Relaxed structures: CuMnZrS4

One point defect at a time was put into CuMnZrS4: Zr vacancy; Mn-on-Zr antisite; Cu-on-Zr antisite. The perfect cell has 28 atoms. Its lattice was held, and the atoms relaxed.

CuMnZrS4 (Imma), spin-polarized, relaxed in PBEsol:
{"group": "Imma", "cell": {"a": 7.136, "b": 7.151, "c": 9.84}, "sites": [["Cu", "4e", 0, 0.25, 0.3785], ["Mn", "4a", 0, 0, 0], ["S", "8h", 0, 0.0017, 0.24], ["S", "8i", 0.228, 0.25, 0.007], ["Zr", "4d", 0.25, 0.25, 0.75]]}

A neutral Zr vacancy in CuMnZrS4 (Imma), 28-atom cell, spin-polarized, relaxed in r2SCAN:
{"group": "P2/m", "cell": {"a": 7.303, "b": 7.267, "c": 10.139, "beta": 90.0}, "sites": [["Cu", "2m", 0.2452, 0, 0.8883], ["Cu", "2n", 0.2687, 0.5, 0.6336], ["Mn", "4o", 0.2539, 0.2533, 0.2436], ["S", "2m", 0.019, 0, 0.2468], ["S", "2m", 0.4864, 0, 0.2453], ["S", "2n", 0.0134, 0.5, 0.2537], ["S", "2n", 0.472, 0.5, 0.2481], ["S", "4o", 0.2509, 0.2476, 0.4907], ["S", "4o", 0.251, 0.2551, 0.0136], ["Zr", "1b", 0, 0.5, 0], ["Zr", "1c", 0, 0, 0.5], ["Zr", "1g", 0.5, 0, 0.5]]}

A neutral Zr vacancy in CuMnZrS4 (Imma), 28-atom cell, spin-polarized, relaxed in PBEsol:
{"group": "P2/m", "cell": {"a": 7.136, "b": 7.151, "c": 9.84, "beta": 90.0}, "sites": [["Cu", "2m", 0.2451, 0, 0.8884], ["Cu", "2n", 0.2672, 0.5, 0.6322], ["Mn", "4o", 0.2533, 0.2535, 0.2438], ["S", "2m", 0.0241, 0, 0.2415], ["S", "2m", 0.4779, 0, 0.2397], ["S", "2n", 0.0217, 0.5, 0.2588], ["S", "2n", 0.4655, 0.5, 0.2496], ["S", "4o", 0.251, 0.2509, 0.4907], ["S", "4o", 0.2575, 0.2573, 0.0147], ["Zr", "1b", 0, 0.5, 0], ["Zr", "1c", 0, 0, 0.5], ["Zr", "1g", 0.5, 0, 0.5]]}

A neutral Mn-on-Zr antisite in CuMnZrS4 (Imma), 28-atom cell, spin-polarized, relaxed in r2SCAN:
{"group": "P2/m", "cell": {"a": 7.303, "b": 7.267, "c": 10.139, "beta": 90.0}, "sites": [["Cu", "2m", 0.256, 0, 0.8775], ["Cu", "2n", 0.2565, 0.5, 0.6377], ["Mn", "1e", 0.5, 0.5, 0], ["Mn", "4o", 0.2505, 0.2496, 0.2484], ["S", "2m", 0.0126, 0, 0.2465], ["S", "2m", 0.4814, 0, 0.248], ["S", "2n", 0.0184, 0.5, 0.2517], ["S", "2n", 0.4861, 0.5, 0.2379], ["S", "4o", 0.251, 0.2487, 0.4951], ["S", "4o", 0.2607, 0.2608, 0.005], ["Zr", "1b", 0, 0.5, 0], ["Zr", "1c", 0, 0, 0.5], ["Zr", "1g", 0.5, 0, 0.5]]}

A neutral Mn-on-Zr antisite in CuMnZrS4 (Imma), 28-atom cell, spin-polarized, relaxed in PBEsol:
{"group": "P2/m", "cell": {"a": 7.136, "b": 7.151, "c": 9.84, "beta": 90.0}, "sites": [["Cu", "2m", 0.2581, 0, 0.8804], ["Cu", "2n", 0.2559, 0.5, 0.6347], ["Mn", "1e", 0.5, 0.5, 0], ["Mn", "4o", 0.2507, 0.2503, 0.2479], ["S", "2m", 0.0181, 0, 0.2393], ["S", "2m", 0.474, 0, 0.242], ["S", "2n", 0.025, 0.5, 0.2566], ["S", "2n", 0.4822, 0.5, 0.2382], ["S", "4o", 0.251, 0.2531, 0.4903], ["S", "4o", 0.2687, 0.2628, 0.0087], ["Zr", "1b", 0, 0.5, 0], ["Zr", "1c", 0, 0, 0.5], ["Zr", "1g", 0.5, 0, 0.5]]}

A neutral Cu-on-Zr antisite in CuMnZrS4 (Imma), 28-atom cell, spin-polarized, relaxed in r2SCAN:
{"group": "P2/m", "cell": {"a": 7.303, "b": 7.267, "c": 10.139, "beta": 90.0}, "sites": [["Cu", "1e", 0.5, 0.5, 0], ["Cu", "2m", 0.2526, 0, 0.8819], ["Cu", "2n", 0.262, 0.5, 0.6368], ["Mn", "4o", 0.2515, 0.2508, 0.2461], ["S", "2m", 0.0145, 0, 0.2466], ["S", "2m", 0.4843, 0, 0.2473], ["S", "2n", 0.0147, 0.5, 0.2522], ["S", "2n", 0.481, 0.5, 0.2389], ["S", "4o", 0.2509, 0.2488, 0.4923], ["S", "4o", 0.2576, 0.2588, 0.0093], ["Zr", "1b", 0, 0.5, 0], ["Zr", "1c", 0, 0, 0.5], ["Zr", "1g", 0.5, 0, 0.5]]}

A neutral Cu-on-Zr antisite in CuMnZrS4 (Imma), 28-atom cell, spin-polarized, relaxed in PBEsol:
{"group": "P2/m", "cell": {"a": 7.136, "b": 7.151, "c": 9.84, "beta": 90.0}, "sites": [["Cu", "1e", 0.5, 0.5, 0], ["Cu", "2m", 0.2547, 0, 0.8847], ["Cu", "2n", 0.2647, 0.5, 0.6346], ["Mn", "4o", 0.2485, 0.2497, 0.2487], ["S", "2m", 0.0188, 0, 0.2408], ["S", "2m", 0.4762, 0, 0.2418], ["S", "2n", 0.0193, 0.5, 0.2583], ["S", "2n", 0.4696, 0.5, 0.2442], ["S", "4o", 0.2509, 0.2523, 0.491], ["S", "4o", 0.2597, 0.2577, 0.0138], ["Zr", "1b", 0, 0.5, 0], ["Zr", "1c", 0, 0, 0.5], ["Zr", "1g", 0.5, 0, 0.5]]}
